Relaxed structures: Ge/Si0.40625Ge0.59375 on Si0.40625Ge0.59375(110)

Each layer is strained to the substrate's lattice, and an alloy is one quasirandom cell.

Bulk Ge, strained in its (110) plane (Ge), relaxed in r2SCAN+rVV10:
{"group": "Imma", "cell": {"a": 3.932, "b": 4.026, "c": 5.561}, "sites": [["Ge", "4e", 0, 0.25, 0.8766]]}

Bulk Si0.40625Ge0.59375, strained in its (110) plane (19 Ge and 13 Si atoms), relaxed in r2SCAN+rVV10:
32
Lattice="7.8644 0 0 0 11.122 0 0 0 7.8481" pbc="T T T"
Si 0 0.012 1.006
Ge 1.956 4.156 0.958
Ge 5.906 4.18 0.993
Ge 0.003 5.624 0.978
Ge 3.926 5.594 1.008
Ge 1.933 9.72 1.016
Ge 5.933 9.726 0.959
Ge 3.933 11.11 0.977
Si 7.857 1.335 2.955
Ge 3.942 1.358 2.981
Ge 1.932 2.739 2.951
Ge 5.935 2.762 2.977
Si 0.024 6.98 2.959
Si 3.907 6.983 2.956
Si 1.962 8.331 2.979
Ge 5.902 8.336 2.973
Ge 1.952 4.161 4.927
Si 5.91 4.183 4.893
Ge 3.953 5.558 4.877
Ge 7.841 5.589 4.908
Si 1.959 9.742 4.873
Si 5.907 9.747 4.925
Si 0.004 11.088 4.881
Si 3.929 11.062 4.909
Ge 3.905 1.381 6.828
Ge 5.903 2.791 6.834
Ge 1.933 8.359 6.833
Si 5.932 8.365 6.836
Ge 0.026 1.358 6.856
Si 1.96 2.768 6.859
Ge 3.962 6.991 6.855
Si 7.837 6.986 6.851

A superlattice of the two layers (102 Ge and 26 Si atoms), relaxed in r2SCAN:
128
Lattice="7.8644 0 0 0 11.122 0 0 0 31.7985" pbc="T T T"
Ge 3.936 0.006 1
Ge 7.862 0.013 0.995
Ge 1.961 4.152 0.962
Ge 5.902 4.164 0.992
Ge 3.932 5.573 0.992
Ge 7.863 5.594 0.963
Ge 1.963 9.724 1.002
Ge 5.903 9.708 0.977
Ge 0 1.386 3.007
Ge 3.933 1.386 3.006
Ge 1.964 2.801 2.997
Ge 5.9 2.797 3.01
Ge 0.002 6.935 3.002
Ge 3.93 6.936 3.013
Ge 1.965 8.349 3.012
Ge 5.899 8.347 3
Ge 0 0.012 5.022
Ge 3.932 0.014 5.02
Ge 1.966 4.161 5.019
Ge 5.898 4.163 5.026
Ge 0 5.57 5.02
Ge 3.932 5.571 5.029
Ge 1.966 9.725 5.023
Ge 5.898 9.723 5.014
Ge -0.001 1.38 7.041
Ge 3.932 1.381 7.036
Ge 1.965 2.79 7.034
Ge 5.898 2.791 7.039
Ge 0 6.945 7.032
Ge 3.932 6.945 7.04
Ge 1.965 8.354 7.038
Ge 5.898 8.354 7.031
Ge 3.932 0.009 9.049
Ge 1.965 4.164 9.047
Ge 0 5.574 9.048
Ge 5.898 9.723 9.048
Ge 0 0.011 9.059
Ge 5.899 4.164 9.052
Ge 3.932 5.573 9.053
Ge 1.965 9.723 9.054
Ge -0.001 1.384 11.076
Ge 3.932 1.383 11.059
Ge 1.967 2.792 11.06
Ge 5.897 2.792 11.065
Ge -0.001 6.943 11.064
Ge 3.932 6.941 11.07
Ge 1.966 8.353 11.07
Ge 5.898 8.353 11.062
Ge 3.933 0.018 13.075
Ge 7.863 0.016 13.096
Ge 1.965 4.159 13.075
Ge 5.899 4.156 13.083
Ge -0.001 5.567 13.075
Ge 3.932 5.57 13.087
Ge 1.966 9.73 13.082
Ge 5.898 9.726 13.075
Ge 0.002 1.361 15.138
Ge 3.93 1.387 15.091
Ge 1.959 2.793 15.091
Ge 5.905 2.792 15.104
Ge 0.002 6.94 15.084
Ge 3.93 6.949 15.098
Ge 1.96 8.359 15.094
Ge 5.905 8.353 15.085
Si 0.002 0.009 17.121
Ge 1.961 4.165 17.103
Ge 5.903 4.178 17.111
Ge 0.005 5.602 17.123
Ge 3.927 5.593 17.124
Ge 1.934 9.719 17.123
Ge 5.93 9.74 17.09
Ge 3.929 11.112 17.084
Si 7.858 1.33 19.069
Ge 3.941 1.352 19.097
Ge 1.933 2.728 19.073
Ge 5.934 2.754 19.09
Si 0.023 6.986 19.078
Si 3.909 6.99 19.065
Si 1.962 8.332 19.089
Ge 5.902 8.339 19.094
Ge 1.952 4.161 21.041
Si 5.911 4.181 21.001
Ge 3.955 5.557 20.982
Ge 7.84 5.589 21.021
Si 1.959 9.74 20.984
Si 5.908 9.746 21.044
Si 0.004 11.085 20.992
Si 3.929 11.057 21.022
Ge 3.905 1.38 22.937
Ge 5.903 2.79 22.942
Ge 1.933 8.355 22.941
Ge 0.028 1.358 22.962
Si 1.961 2.768 22.97
Ge 3.964 6.988 22.962
Si 7.836 6.983 22.964
Si 5.933 8.362 22.951
Ge 1.958 4.153 24.918
Ge 0.004 5.621 24.938
Ge 5.934 9.726 24.919
Ge 3.933 11.109 24.936
Si 0 0.012 24.956
Ge 5.907 4.177 24.951
Ge 3.927 5.592 24.963
Ge 1.932 9.72 24.97
Si 7.858 1.331 26.901
Ge 3.941 1.355 26.944
Ge 1.931 2.737 26.912
Ge 5.937 2.759 26.936
Si 0.025 6.978 26.917
Si 3.907 6.985 26.907
Si 1.961 8.329 26.931
Ge 5.903 8.334 26.933
Si 5.91 4.187 28.846
Ge 3.954 5.558 28.824
Si 1.959 9.736 28.826
Si 0.005 11.082 28.819
Ge 1.954 4.164 28.887
Ge 7.841 5.592 28.867
Si 5.908 9.744 28.884
Si 3.928 11.054 28.867
Ge 0.025 1.377 30.765
Ge 3.907 1.375 30.782
Si 1.966 2.765 30.813
Ge 5.898 2.788 30.777
Ge 3.965 6.985 30.803
Si 7.834 6.988 30.812
Ge 1.938 8.35 30.784
Si 5.927 8.362 30.797
